Relaxed surfaces of SrPd6As4 (P-6m2)

Miller indices refer to the conventional cell with roughly a = 7.4 Å, c = 4.1 Å. A slab's termination, or an adsorbate's site, needn't be the most stable one. Unless it was free, the lattice is the bulk crystal's, which may come from another functional.

A (0001) slab (8 As, 12 Pd and 2 Sr atoms), relaxed in RPBE with the first 11 atoms held:
22
Lattice="7.4559 0 0 -3.7279 6.457 0 0 0 21.6194" pbc="T T F"
As 2.181 1.259 6.421
As 5.275 1.259 6.421
As 3.728 3.938 6.421
Pd 0 2.507 6.74
Pd -1.556 5.203 6.74
Pd 1.556 5.203 6.74
Sr 0 0 8.523
Pd 3.728 0.466 8.523
Pd 2.268 2.995 8.523
Pd 5.188 2.995 8.523
As 0 4.305 8.523
As 2.095 1.209 10.557
As 5.361 1.209 10.557
Pd 0 2.591 10.619
As 3.728 4.038 10.557
Pd -1.484 5.162 10.619
Pd 1.484 5.162 10.619
Pd 3.728 0.447 12.362
Pd 2.251 3.005 12.362
Pd 5.205 3.005 12.362
Sr 0 0 12.772
As 0 4.305 12.836

A (0001) slab (8 As, 12 Pd and 2 Sr atoms), relaxed in RPBE with the first 11 atoms held:
22
Lattice="7.4559 0 0 -3.7279 6.457 0 0 0 21.6194" pbc="T T F"
Sr 0 0 6.348
As 0 4.305 6.266
Pd 3.728 0.421 6.719
Pd 2.229 3.018 6.719
Pd 5.227 3.018 6.719
As 2.129 1.229 8.523
As 5.327 1.229 8.523
Pd 0 2.591 8.523
As 3.728 3.998 8.523
Pd -1.484 5.162 8.523
Pd 1.484 5.162 8.523
As 0 4.305 10.532
Sr 0 0 10.565
Pd 3.728 0.488 10.602
Pd 2.287 2.984 10.602
Pd 5.169 2.984 10.602
Pd 0 2.507 12.334
Pd -1.557 5.203 12.334
Pd 1.557 5.203 12.334
As 2.173 1.254 12.69
As 5.283 1.254 12.69
As 3.728 3.948 12.69

A (0001) slab with H added as an adsorbate (8 As, 1 H, 12 Pd and 2 Sr atoms), relaxed in RPBE with the first 11 atoms held:
23
Lattice="7.4559 0 0 -3.7279 6.457 0 0 0 21.6194" pbc="T T F"
As 2.181 1.259 6.421
As 5.275 1.259 6.421
As 3.728 3.938 6.421
Pd 0 2.507 6.74
Pd -1.556 5.203 6.74
Pd 1.556 5.203 6.74
Sr 0 0 8.523
Pd 3.728 0.466 8.523
Pd 2.268 2.995 8.523
Pd 5.188 2.995 8.523
As 0 4.305 8.523
As 2.083 1.204 10.571
As 5.367 1.206 10.568
As 3.726 4.051 10.571
Pd -0.002 2.589 10.701
Pd -1.49 5.165 10.708
Pd 1.485 5.165 10.701
Pd 3.728 0.456 12.469
Pd 2.256 3.002 12.466
Pd 5.198 3 12.469
Sr 7.454 0.001 12.821
As -0.001 4.305 12.858
H 3.728 2.152 13.288

A (0001) slab with H added as an adsorbate (8 As, 1 H, 12 Pd and 2 Sr atoms), relaxed in RPBE with the first 11 atoms held:
23
Lattice="7.4559 0 0 -3.7279 6.457 0 0 0 21.6194" pbc="T T F"
As 2.181 1.259 6.421
As 5.275 1.259 6.421
As 3.728 3.938 6.421
Pd 0 2.507 6.74
Pd -1.556 5.203 6.74
Pd 1.556 5.203 6.74
Sr 0 0 8.523
Pd 3.728 0.466 8.523
Pd 2.268 2.995 8.523
Pd 5.188 2.995 8.523
As 0 4.305 8.523
As 5.304 1.242 10.517
As 2.066 1.195 10.617
Pd -0.036 2.606 10.559
As 3.726 4.07 10.617
Pd 1.453 5.186 10.559
Pd -1.542 5.195 10.948
Pd 2.175 3.049 12.362
Pd 3.826 0.451 12.53
Pd 5.25 2.919 12.53
Sr 7.25 0.119 12.835
As -0.012 4.312 12.864
H 4.688 1.598 13.595

A (0001) slab with H added as an adsorbate (8 As, 1 H, 12 Pd and 2 Sr atoms), relaxed in RPBE with the first 11 atoms held:
23
Lattice="7.4559 0 0 -3.7279 6.457 0 0 0 21.6194" pbc="T T F"
Sr 0 0 6.348
As 0 4.305 6.266
Pd 3.728 0.421 6.719
Pd 2.229 3.018 6.719
Pd 5.227 3.018 6.719
As 2.129 1.229 8.523
As 5.327 1.229 8.523
Pd 0 2.591 8.523
As 3.728 3.998 8.523
Pd -1.484 5.162 8.523
Pd 1.484 5.162 8.523
Pd 5.194 2.998 10.497
As 0.087 4.355 10.533
Sr 3.642 6.407 10.588
Pd 3.744 0.505 10.723
Pd 2.31 2.99 10.723
Pd -0.075 2.581 12.331
Pd -1.531 5.102 12.331
Pd 1.552 5.201 12.456
As 1.854 1.07 12.669
As 5.222 1.43 12.689
As 3.849 3.807 12.689
H 2.558 1.477 13.963

A (0001) slab with CO added as an adsorbate (8 As, 1 C, 1 O, 12 Pd and 2 Sr atoms), relaxed in RPBE with the first 11 atoms held:
24
Lattice="7.4559 0 0 -3.7279 6.457 0 0 0 21.6194" pbc="T T F"
As 2.181 1.259 6.421
As 5.275 1.259 6.421
As 3.728 3.938 6.421
Pd 0 2.507 6.74
Pd -1.556 5.203 6.74
Pd 1.556 5.203 6.74
Sr 0 0 8.523
Pd 3.728 0.466 8.523
Pd 2.268 2.995 8.523
Pd 5.188 2.995 8.523
As 0 4.305 8.523
As 2.075 1.201 10.569
As 5.379 1.201 10.565
As 3.727 4.062 10.566
Pd -0.001 2.588 10.734
Pd -1.49 5.168 10.741
Pd 1.488 5.167 10.735
Pd 2.282 2.992 12.548
Pd 5.175 2.99 12.549
Pd 3.729 0.486 12.551
Sr 7.451 0.003 12.846
As 0 4.308 12.88
C 3.73 2.156 13.893
O 3.727 2.158 15.086

A (0001) slab with CO added as an adsorbate (8 As, 1 C, 1 O, 12 Pd and 2 Sr atoms), relaxed in RPBE with the first 11 atoms held:
24
Lattice="7.4559 0 0 -3.7279 6.457 0 0 0 21.6194" pbc="T T F"
As 2.181 1.259 6.421
As 5.275 1.259 6.421
As 3.728 3.938 6.421
Pd 0 2.507 6.74
Pd -1.556 5.203 6.74
Pd 1.556 5.203 6.74
Sr 0 0 8.523
Pd 3.728 0.466 8.523
Pd 2.268 2.995 8.523
Pd 5.188 2.995 8.523
As 0 4.305 8.523
As 3.729 3.938 10.506
As 2.066 1.148 10.62
As 5.393 1.148 10.622
Pd -1.499 5.058 10.593
Pd 1.502 5.058 10.595
Pd 0.003 2.493 11.028
Pd 3.729 0.316 12.351
Pd 2.329 3.031 12.646
Pd 5.134 3.032 12.646
As 0.003 4.271 12.926
Sr 3.731 6.232 12.854
C 3.732 2.974 14.139
O 3.732 2.853 15.315

A (0001) slab with CO added as an adsorbate (8 As, 1 C, 1 O, 12 Pd and 2 Sr atoms), relaxed in RPBE with the first 11 atoms held:
24
Lattice="7.4559 0 0 -3.7279 6.457 0 0 0 21.6194" pbc="T T F"
As 2.181 1.259 6.421
As 5.275 1.259 6.421
As 3.728 3.938 6.421
Pd 0 2.507 6.74
Pd -1.556 5.203 6.74
Pd 1.556 5.203 6.74
Sr 0 0 8.523
Pd 3.728 0.466 8.523
Pd 2.268 2.995 8.523
Pd 5.188 2.995 8.523
As 0 4.305 8.523
Pd -0.001 2.615 10.529
As 2.128 1.26 10.559
As 5.326 1.26 10.558
As 3.728 4.141 10.611
Pd -1.457 5.26 10.785
Pd 1.454 5.259 10.778
Pd 2.229 3.028 12.369
Pd 5.226 3.026 12.37
Pd 3.729 0.515 12.738
Sr -0.005 0.152 12.809
As -0.001 4.234 12.81
C 3.734 0.904 14.593
O 3.74 1.157 15.728

A (10-10) slab (8 As, 12 Pd and 2 Sr atoms), relaxed in RPBE with the first 11 atoms held:
22
Lattice="4.1462 0 0 0 7.4559 0 0 0 26.9526" pbc="T T F"
As 2.073 2.445 6.413
As 2.073 5.011 6.413
Pd 0 3.728 7.27
Sr 0 0 7.548
Pd 2.073 2.249 8.95
Pd 2.073 5.207 8.95
As 0 3.728 9.832
As 2.073 0 10.138
Pd 0 1.46 11.141
Pd 0 5.996 11.141
Pd 2.073 3.728 11.546
As 2.073 1.604 12.874
As 2.073 5.852 12.874
Pd 0 0 13.707
Sr 0 3.728 14.206
Pd 2.073 1.521 15.35
Pd 2.073 5.935 15.35
As 0 0 16.317
As 2.073 3.728 16.844
Pd 0 2.294 17.285
Pd 0 5.162 17.285
Pd 2.073 0 17.737

A (10-10) slab (8 As, 12 Pd and 2 Sr atoms), relaxed in RPBE with the first 11 atoms held:
22
Lattice="4.1462 0 0 0 7.4559 0 0 0 26.9526" pbc="T T F"
Pd 2.073 0 6.706
Pd 0 2.297 7.172
Pd 0 5.159 7.172
As 2.073 3.728 7.621
As 0 0 8.134
Pd 2.073 1.522 9.086
Pd 2.073 5.934 9.086
Sr 0 3.728 10.316
Pd 0 0 10.783
As 2.073 1.599 11.546
As 2.073 5.857 11.546
Pd 2.073 3.728 12.922
Pd 0 1.431 13.304
Pd 0 6.024 13.304
As 2.073 0 14.4
As 0 3.728 14.534
Pd 2.073 2.26 15.506
Pd 2.073 5.196 15.506
Sr 0 0 16.928
Pd 0 3.728 17.139
As 2.073 2.457 18.034
As 2.073 4.999 18.034

A (10-10) slab with C added as an adsorbate (16 As, 1 C, 24 Pd and 4 Sr atoms), relaxed in RPBE with the first 22 atoms held:
45
Lattice="-8.2925 0 0 -4.1462 -7.4559 0 0 0 26.9526" pbc="T T F"
As -10.366 -5.011 6.413
As -6.219 -5.011 6.413
As -6.219 -2.445 6.413
As -2.073 -2.445 6.413
Pd -8.292 -3.728 7.27
Pd -4.146 -3.728 7.27
Sr -4.146 0 7.548
Sr 0 0 7.548
Pd -10.366 -5.207 8.95
Pd -6.219 -5.207 8.95
Pd -6.219 -2.249 8.95
Pd -2.073 -2.249 8.95
As -8.292 -3.728 9.832
As -4.146 -3.728 9.832
As -6.219 0 10.138
As -2.073 0 10.138
Pd -8.292 -5.996 11.141
Pd -4.146 -5.996 11.141
Pd -8.292 -1.46 11.141
Pd -4.146 -1.46 11.141
Pd -6.219 -3.728 11.546
Pd -2.073 -3.728 11.546
As -10.332 -5.829 12.945
As -6.253 -5.829 12.945
As -6.186 -1.613 12.936
As -2.106 -1.613 12.936
Pd -4.146 -7.454 13.482
Pd -8.292 -7.438 13.746
Sr -4.146 -3.754 14.29
Sr -8.292 -3.671 14.289
Pd -10.333 -5.922 15.478
Pd -6.252 -5.922 15.478
Pd -6.19 -1.486 15.466
Pd -2.103 -1.486 15.466
As -4.146 -7.423 15.924
As -8.292 -7.432 16.418
As -6.221 -3.702 16.937
As -2.072 -3.702 16.937
Pd -8.292 -5.086 17.39
Pd -4.146 -2.319 17.38
Pd -4.146 -5.235 17.52
Pd -8.292 -2.167 17.518
Pd -10.409 -7.434 17.91
Pd -6.176 -7.434 17.91
C -4.146 -7.433 17.921

A (10-10) slab with C added as an adsorbate (16 As, 1 C, 24 Pd and 4 Sr atoms), relaxed in RPBE with the first 22 atoms held:
45
Lattice="-8.2925 0 0 -4.1462 -7.4559 0 0 0 26.9526" pbc="T T F"
As -10.366 -5.011 6.413
As -6.219 -5.011 6.413
As -6.219 -2.445 6.413
As -2.073 -2.445 6.413
Pd -8.292 -3.728 7.27
Pd -4.146 -3.728 7.27
Sr -4.146 0 7.548
Sr 0 0 7.548
Pd -10.366 -5.207 8.95
Pd -6.219 -5.207 8.95
Pd -6.219 -2.249 8.95
Pd -2.073 -2.249 8.95
As -8.292 -3.728 9.832
As -4.146 -3.728 9.832
As -6.219 0 10.138
As -2.073 0 10.138
Pd -8.292 -5.996 11.141
Pd -4.146 -5.996 11.141
Pd -8.292 -1.46 11.141
Pd -4.146 -1.46 11.141
Pd -6.219 -3.728 11.546
Pd -2.073 -3.728 11.546
As -10.387 -5.85 12.902
As -6.198 -5.85 12.902
As -6.235 -1.617 12.927
As -2.057 -1.617 12.927
Pd -4.146 -0.013 13.534
Pd -8.292 -0.021 13.763
Sr -4.146 -3.719 14.233
Sr -8.292 -3.74 14.251
Pd -10.417 -5.959 15.422
Pd -6.168 -5.959 15.422
Pd -6.173 -1.519 15.446
Pd -2.12 -1.519 15.446
As -8.292 -7.37 16
As -8.292 -0.006 16.428
As -10.369 -3.74 16.877
As -6.216 -3.74 16.877
Pd -8.292 -5.19 17.315
Pd -4.146 -5.13 17.344
Pd -8.292 -2.323 17.301
Pd -4.146 -2.253 17.607
Pd -6.016 -0.002 17.891
Pd -2.276 -0.002 17.891
C -4.146 -0.388 18.33

A (10-10) slab (16 As, 24 Pd and 4 Sr atoms), relaxed in RPBE with the first 22 atoms held:
44
Lattice="-8.2925 0 0 -4.1462 -7.4559 0 0 0 26.9526" pbc="T T F"
As -10.366 -5.011 6.413
As -6.219 -5.011 6.413
As -6.219 -2.445 6.413
As -2.073 -2.445 6.413
Pd -8.292 -3.728 7.27
Pd -4.146 -3.728 7.27
Sr -4.146 0 7.548
Sr 0 0 7.548
Pd -10.366 -5.207 8.95
Pd -6.219 -5.207 8.95
Pd -6.219 -2.249 8.95
Pd -2.073 -2.249 8.95
As -8.292 -3.728 9.832
As -4.146 -3.728 9.832
As -6.219 0 10.138
As -2.073 0 10.138
Pd -8.292 -5.996 11.141
Pd -4.146 -5.996 11.141
Pd -8.292 -1.46 11.141
Pd -4.146 -1.46 11.141
Pd -6.219 -3.728 11.546
Pd -2.073 -3.728 11.546
As -10.371 -5.851 12.88
As -6.214 -5.851 12.88
As -6.223 -1.606 12.879
As -2.069 -1.606 12.879
Pd -4.146 0 13.709
Pd 0 0.001 13.714
Sr -8.292 -3.732 14.212
Sr -4.146 -3.724 14.211
Pd -10.37 -5.941 15.356
Pd -6.215 -5.941 15.356
Pd -6.225 -1.514 15.355
Pd -2.068 -1.514 15.355
As -4.146 -7.454 16.328
As -4.146 0 16.314
As -10.364 -3.728 16.851
As -6.22 -3.728 16.851
Pd -8.292 -5.165 17.282
Pd -4.146 -5.158 17.287
Pd -8.292 -2.296 17.285
Pd -4.146 -2.292 17.279
Pd -6.215 -0.001 17.748
Pd -2.078 -0.001 17.748

A (10-10) slab with CO added as an adsorbate (16 As, 1 C, 1 O, 24 Pd and 4 Sr atoms), relaxed in RPBE with the first 22 atoms held:
46
Lattice="-8.2925 0 0 -4.1462 -7.4559 0 0 0 26.9526" pbc="T T F"
As -10.366 -5.011 6.413
As -6.219 -5.011 6.413
As -6.219 -2.445 6.413
As -2.073 -2.445 6.413
Pd -8.292 -3.728 7.27
Pd -4.146 -3.728 7.27
Sr -4.146 0 7.548
Sr 0 0 7.548
Pd -10.366 -5.207 8.95
Pd -6.219 -5.207 8.95
Pd -6.219 -2.249 8.95
Pd -2.073 -2.249 8.95
As -8.292 -3.728 9.832
As -4.146 -3.728 9.832
As -6.219 0 10.138
As -2.073 0 10.138
Pd -8.292 -5.996 11.141
Pd -4.146 -5.996 11.141
Pd -8.292 -1.46 11.141
Pd -4.146 -1.46 11.141
Pd -6.219 -3.728 11.546
Pd -2.073 -3.728 11.546
As -10.367 -5.855 12.896
As -6.22 -5.851 12.867
As -6.22 -1.601 12.896
As -2.074 -1.604 12.867
Pd -8.291 -0.001 13.711
Pd -4.153 -0.001 13.712
Sr -8.294 -3.73 14.213
Sr -4.148 -3.729 14.213
Pd -6.222 -5.941 15.34
Pd -2.076 -1.517 15.34
Pd -10.369 -5.974 15.402
Pd -6.223 -1.484 15.402
As -4.147 -0.003 16.294
As -0.006 -0.003 16.294
As -10.369 -3.752 16.835
As -6.223 -3.709 16.835
Pd -8.261 -5.164 17.268
Pd -4.185 -5.163 17.266
Pd -8.331 -2.299 17.264
Pd -4.115 -2.298 17.266
Pd -2.077 -0.002 17.729
Pd -6.221 -0.004 17.901
C -6.251 -0.004 19.835
O -6.27 -0.006 20.988

A (10-10) slab with CO added as an adsorbate (16 As, 1 C, 1 O, 24 Pd and 4 Sr atoms), relaxed in RPBE with the first 22 atoms held:
46
Lattice="-8.2925 0 0 -4.1462 -7.4559 0 0 0 26.9526" pbc="T T F"
As -10.366 -5.011 6.413
As -6.219 -5.011 6.413
As -6.219 -2.445 6.413
As -2.073 -2.445 6.413
Pd -8.292 -3.728 7.27
Pd -4.146 -3.728 7.27
Sr -4.146 0 7.548
Sr 0 0 7.548
Pd -10.366 -5.207 8.95
Pd -6.219 -5.207 8.95
Pd -6.219 -2.249 8.95
Pd -2.073 -2.249 8.95
As -8.292 -3.728 9.832
As -4.146 -3.728 9.832
As -6.219 0 10.138
As -2.073 0 10.138
Pd -8.292 -5.996 11.141
Pd -4.146 -5.996 11.141
Pd -8.292 -1.46 11.141
Pd -4.146 -1.46 11.141
Pd -6.219 -3.728 11.546
Pd -2.073 -3.728 11.546
As -6.219 -5.864 12.913
As -10.361 -5.843 12.878
As -6.211 -1.597 12.891
As -2.075 -1.602 12.864
Pd -12.423 -7.443 13.722
Pd -8.293 -7.436 13.673
Sr -8.275 -3.712 14.204
Sr -4.157 -3.738 14.198
Pd -2.094 -1.53 15.325
Pd -10.4 -5.918 15.36
Pd -6.115 -1.522 15.379
Pd -6.218 -6.023 15.458
As -8.337 -7.376 16.256
As -4.185 -7.385 16.363
As -2.069 -3.678 16.785
As -6.22 -3.645 16.873
Pd -8.307 -5.075 17.214
Pd -4.138 -5.035 17.263
Pd -8.288 -2.215 17.29
Pd -4.243 -2.145 17.638
Pd -10.395 -7.4 17.746
Pd -2.183 -0.273 17.871
C -3.118 -1.472 19.257
O -3.045 -1.71 20.398

A (10-10) slab with O added as an adsorbate (16 As, 1 O, 24 Pd and 4 Sr atoms), relaxed in RPBE with the first 22 atoms held:
45
Lattice="-8.2925 0 0 -4.1462 -7.4559 0 0 0 26.9526" pbc="T T F"
Pd -6.219 0 6.706
Pd -2.073 0 6.706
Pd -8.292 -5.159 7.172
Pd -4.146 -5.159 7.172
Pd -8.292 -2.297 7.172
Pd -4.146 -2.297 7.172
As -6.219 -3.728 7.621
As -2.073 -3.728 7.621
As -4.146 0 8.134
As 0 0 8.134
Pd -10.366 -5.934 9.086
Pd -6.219 -5.934 9.086
Pd -6.219 -1.522 9.086
Pd -2.073 -1.522 9.086
Sr -8.292 -3.728 10.316
Sr -4.146 -3.728 10.316
Pd -4.146 0 10.783
Pd 0 0 10.783
As -10.366 -5.857 11.546
As -6.219 -5.857 11.546
As -6.219 -1.599 11.546
As -2.073 -1.599 11.546
Pd -10.366 -3.732 12.892
Pd -6.219 -3.732 12.919
Pd -8.276 -6.022 13.314
Pd -4.163 -6.022 13.314
Pd -8.322 -1.439 13.306
Pd -4.117 -1.439 13.306
As -6.219 -0.014 14.405
As -6.219 -7.446 14.46
As -8.298 -3.727 14.552
As -4.141 -3.727 14.552
Pd -10.366 -5.243 15.435
Pd -6.219 -5.154 15.533
Pd -6.219 -2.261 15.47
Pd -2.073 -2.3 15.514
Sr -8.195 -7.426 17.124
Sr -4.244 -7.426 17.124
Pd -8.364 -3.665 17.135
Pd -4.075 -3.665 17.135
As -10.366 -5.251 17.897
As -6.219 -2.34 17.985
As -6.219 -4.788 18.071
As -2.073 -2.383 18.142
O -2.073 -0.576 18.406

A (10-10) slab with OH added as an adsorbate (16 As, 1 H, 1 O, 24 Pd and 4 Sr atoms), relaxed in RPBE with the first 22 atoms held:
46
Lattice="-8.2925 0 0 -4.1462 -7.4559 0 0 0 26.9526" pbc="T T F"
Pd -6.219 0 6.706
Pd -2.073 0 6.706
Pd -8.292 -5.159 7.172
Pd -4.146 -5.159 7.172
Pd -8.292 -2.297 7.172
Pd -4.146 -2.297 7.172
As -6.219 -3.728 7.621
As -2.073 -3.728 7.621
As -4.146 0 8.134
As 0 0 8.134
Pd -10.366 -5.934 9.086
Pd -6.219 -5.934 9.086
Pd -6.219 -1.522 9.086
Pd -2.073 -1.522 9.086
Sr -8.292 -3.728 10.316
Sr -4.146 -3.728 10.316
Pd -4.146 0 10.783
Pd 0 0 10.783
As -10.366 -5.857 11.546
As -6.219 -5.857 11.546
As -6.219 -1.599 11.546
As -2.073 -1.599 11.546
Pd -10.366 -3.73 12.911
Pd -6.219 -3.726 12.911
Pd -8.261 -6.025 13.314
Pd -4.178 -6.025 13.314
Pd -8.324 -1.432 13.314
Pd -4.115 -1.432 13.314
As -10.366 -7.455 14.394
As -6.219 -7.455 14.474
As -8.292 -3.728 14.511
As -4.146 -3.728 14.511
Pd -10.366 -5.228 15.45
Pd -6.219 -5.15 15.546
Pd -2.073 -2.305 15.541
Pd -6.219 -2.226 15.45
Sr -8.173 -7.455 17.125
Sr -4.265 -7.455 17.125
Pd -8.292 -3.727 17.074
Pd -4.147 -3.727 17.074
As -10.366 -5.204 17.966
As -6.219 -2.25 17.966
As -6.219 -4.718 18.115
As -2.073 -2.734 18.109
O -2.073 -0.001 18.59
H -2.073 -0.012 19.558

A (10-10) slab with OH added as an adsorbate (16 As, 1 H, 1 O, 24 Pd and 4 Sr atoms), relaxed in RPBE with the first 22 atoms held:
46
Lattice="-8.2925 0 0 -4.1462 -7.4559 0 0 0 26.9526" pbc="T T F"
Pd -6.219 0 6.706
Pd -2.073 0 6.706
Pd -8.292 -5.159 7.172
Pd -4.146 -5.159 7.172
Pd -8.292 -2.297 7.172
Pd -4.146 -2.297 7.172
As -6.219 -3.728 7.621
As -2.073 -3.728 7.621
As -4.146 0 8.134
As 0 0 8.134
Pd -10.366 -5.934 9.086
Pd -6.219 -5.934 9.086
Pd -6.219 -1.522 9.086
Pd -2.073 -1.522 9.086
Sr -8.292 -3.728 10.316
Sr -4.146 -3.728 10.316
Pd -4.146 0 10.783
Pd 0 0 10.783
As -10.366 -5.857 11.546
As -6.219 -5.857 11.546
As -6.219 -1.599 11.546
As -2.073 -1.599 11.546
Pd -6.22 -3.728 12.917
Pd -2.073 -3.728 12.917
Pd -8.292 -6.02 13.327
Pd -4.146 -6.029 13.299
Pd -8.292 -1.427 13.298
Pd -4.146 -1.435 13.324
As -10.343 -7.452 14.42
As -6.242 -7.452 14.42
As -8.292 -3.711 14.517
As -4.146 -3.742 14.516
Pd -10.328 -5.192 15.518
Pd -6.257 -5.192 15.518
Pd -6.181 -2.257 15.511
Pd -2.111 -2.257 15.511
Sr -8.292 -7.452 17.026
Sr -4.146 -7.454 17.048
Pd -4.146 -3.821 17.074
Pd -8.292 -3.616 17.074
As -10.296 -4.953 18.048
As -6.288 -4.953 18.048
As -6.148 -2.484 18.043
As -2.144 -2.484 18.043
O -4.146 -7.426 19.235
H -4.146 -7.405 20.2

A (10-11) slab (12 As, 18 Pd and 3 Sr atoms), relaxed in RPBE with the first 13 atoms held:
33
Lattice="7.4559 0 0 3.7279 7.6736 0 0 0 25.522" pbc="T T F"
Sr 0 0 10.844
Pd 7.456 3.3 11.189
As 2.129 2.155 11.924
As 5.327 2.155 11.924
As 7.456 5.862 12.007
Pd 5.188 4.761 12.715
Pd 9.724 4.761 12.715
Pd 2.244 0.03 13.289
Pd 5.212 0.03 13.289
As 3.728 6.725 13.917
Pd 3.728 2.633 14.081
Sr 7.456 2.24 14.333
Pd 7.456 5.54 14.678
Pd 7.456 1.172 8.086
As 2.364 0.057 8.435
As 5.092 0.057 8.435
As 7.456 3.599 8.569
Pd 2.223 2.534 9.373
Pd 5.232 2.534 9.373
Pd 6.012 5.52 9.782
Pd 8.9 5.52 9.782
As 3.728 4.562 10.215
Pd 3.728 0.405 10.682
As 5.392 4.363 15.412
As 9.52 4.363 15.412
As 3.728 0.43 15.629
Pd 5.19 7.01 16.102
Pd 9.722 7.01 16.102
Pd 2.129 2.146 16.67
Pd 5.326 2.146 16.67
Pd 3.728 4.611 17.175
As 7.456 1.057 17.504
Sr 7.456 4.534 17.81

A (10-11) slab (12 As, 18 Pd and 3 Sr atoms), relaxed in RPBE with the first 18 atoms held:
33
Lattice="7.4559 0 0 3.7279 7.6736 0 0 0 25.522" pbc="T T F"
Sr 7.456 4.534 6.462
As 7.456 1.057 6.768
Pd 3.728 4.611 7.097
Pd 2.129 2.146 7.602
Pd 5.326 2.146 7.602
Pd 5.19 7.01 8.17
Pd 9.722 7.01 8.17
As 3.728 0.43 8.643
As 5.392 4.363 8.86
As 9.52 4.363 8.86
Pd 7.456 5.54 9.594
Sr 7.456 2.24 9.939
Pd 3.728 2.633 10.191
As 3.728 6.725 10.355
Pd 2.244 0.03 10.983
Pd 5.212 0.03 10.983
Pd 5.188 4.761 11.557
Pd 9.724 4.761 11.557
As 2.129 2.183 12.281
As 5.326 2.183 12.281
As 7.456 5.884 12.294
Pd 7.456 3.387 13.018
Sr 7.456 0.004 13.429
Pd 3.728 0.447 13.567
As 3.728 4.581 14.053
Pd 6.01 5.552 14.502
Pd 8.902 5.552 14.502
Pd 2.206 2.565 14.845
Pd 5.25 2.565 14.845
As 7.456 3.627 15.672
As 2.362 0.1 15.819
As 5.093 0.1 15.819
Pd 7.456 1.206 16.173

A (10-11) slab with C added as an adsorbate (12 As, 1 C, 18 Pd and 3 Sr atoms), relaxed in RPBE with the first 17 atoms held:
34
Lattice="7.4559 0 0 3.7279 7.6736 0 0 0 25.522" pbc="T T F"
Pd 7.456 1.172 6.836
As 2.364 0.057 7.185
As 5.092 0.057 7.185
As 7.456 3.599 7.319
Pd 2.223 2.534 8.123
Pd 5.232 2.534 8.123
Pd 6.012 5.52 8.532
Pd 8.9 5.52 8.532
As 3.728 4.562 8.965
Pd 3.728 0.405 9.432
Sr 0 0 9.594
Pd 7.456 3.3 9.939
As 2.129 2.155 10.674
As 5.327 2.155 10.674
As 7.456 5.862 10.757
Pd 5.188 4.761 11.465
Pd 9.724 4.761 11.465
Pd 2.267 0.04 12.028
Pd 5.188 0.04 12.028
As 3.728 6.725 12.587
Pd 3.728 2.583 12.924
Sr 7.456 2.188 13.105
Pd 7.456 5.565 13.435
As 5.389 4.367 14.112
As 9.523 4.366 14.112
As 3.729 0.513 14.482
Pd 5.231 7.048 14.809
Pd 9.682 7.049 14.809
Pd 1.983 2.214 15.441
Pd 5.473 2.216 15.442
Pd 3.728 4.845 15.85
C 7.456 2.156 16.128
Sr 7.457 4.815 16.512
As 7.457 0.347 16.65

A (10-11) slab with C added as an adsorbate (12 As, 1 C, 18 Pd and 3 Sr atoms), relaxed in RPBE with the first 18 atoms held:
34
Lattice="7.4559 0 0 3.7279 7.6736 0 0 0 25.522" pbc="T T F"
Sr 7.456 4.534 6.462
As 7.456 1.057 6.768
Pd 3.728 4.611 7.097
Pd 2.129 2.146 7.602
Pd 5.326 2.146 7.602
Pd 5.19 7.01 8.17
Pd 9.722 7.01 8.17
As 3.728 0.43 8.643
As 5.392 4.363 8.86
As 9.52 4.363 8.86
Pd 7.456 5.54 9.594
Sr 7.456 2.24 9.939
Pd 3.728 2.633 10.191
As 3.728 6.725 10.355
Pd 2.244 0.03 10.983
Pd 5.212 0.03 10.983
Pd 5.188 4.761 11.557
Pd 9.724 4.761 11.557
As 2.134 2.177 12.299
As 5.322 2.177 12.299
As 7.456 5.791 12.285
Pd 7.456 3.295 13.151
Sr 3.728 7.641 13.409
Pd 3.728 0.333 13.565
As 3.728 4.601 14.087
Pd 6.004 5.519 14.552
Pd 8.908 5.519 14.552
Pd 2.3 2.547 14.899
Pd 5.156 2.547 14.899
C 3.728 0.929 15.608
As 7.456 3.696 15.744
Pd 7.456 1.275 16.127
As 5.818 7.599 16.056
As 9.094 7.599 16.056

A (10-11) slab (12 As, 18 Pd and 3 Sr atoms), relaxed in RPBE with the first 17 atoms held:
33
Lattice="7.4559 0 0 3.7279 7.6736 0 0 0 25.522" pbc="T T F"
Pd 7.456 1.172 6.836
As 2.364 0.057 7.185
As 5.092 0.057 7.185
As 7.456 3.599 7.319
Pd 2.223 2.534 8.123
Pd 5.232 2.534 8.123
Pd 6.012 5.52 8.532
Pd 8.9 5.52 8.532
As 3.728 4.562 8.965
Pd 3.728 0.405 9.432
Sr 0 0 9.594
Pd 7.456 3.3 9.939
As 2.129 2.155 10.674
As 5.327 2.155 10.674
As 7.456 5.862 10.757
Pd 5.188 4.761 11.465
Pd 9.724 4.761 11.465
Pd 2.254 0.001 11.996
Pd 5.202 0.001 11.996
As 3.728 6.683 12.629
Pd 3.728 2.588 12.774
Sr 7.456 2.204 13.103
Pd 7.456 5.689 13.639
As 5.408 4.406 14.15
As 9.503 4.406 14.151
As 3.728 0.494 14.392
Pd 5.163 7.082 14.839
Pd 9.749 7.082 14.839
Pd 2.141 2.206 15.425
Pd 5.315 2.206 15.426
Pd 3.728 4.653 15.895
As 7.456 1.114 16.254
Sr 7.455 4.494 16.601

A (10-11) slab with CO added as an adsorbate (12 As, 1 C, 1 O, 18 Pd and 3 Sr atoms), relaxed in RPBE with the first 17 atoms held:
35
Lattice="7.4559 0 0 3.7279 7.6736 0 0 0 25.522" pbc="T T F"
Pd 7.456 1.172 6.836
As 2.364 0.057 7.185
As 5.092 0.057 7.185
As 7.456 3.599 7.319
Pd 2.223 2.534 8.123
Pd 5.232 2.534 8.123
Pd 6.012 5.52 8.532
Pd 8.9 5.52 8.532
As 3.728 4.562 8.965
Pd 3.728 0.405 9.432
Sr 0 0 9.594
Pd 7.456 3.3 9.939
As 2.129 2.155 10.674
As 5.327 2.155 10.674
As 7.456 5.862 10.757
Pd 5.188 4.761 11.465
Pd 9.724 4.761 11.465
Pd 2.267 0.005 11.994
Pd 5.205 0.003 11.99
As 3.739 6.693 12.622
Pd 3.735 2.584 12.788
Sr 7.453 2.242 13.079
Pd 7.479 5.686 13.695
As 9.543 4.423 14.145
As 5.411 4.426 14.165
As 3.755 0.476 14.356
Pd 5.188 7.083 14.835
Pd 9.792 7.097 14.81
Pd 2.151 2.195 15.321
Pd 5.334 2.198 15.369
Pd 3.774 4.726 16.097
As 7.483 1.133 16.211
Sr 7.472 4.449 16.673
C 2.97 4.787 17.804
O 9.56 4.795 18.612
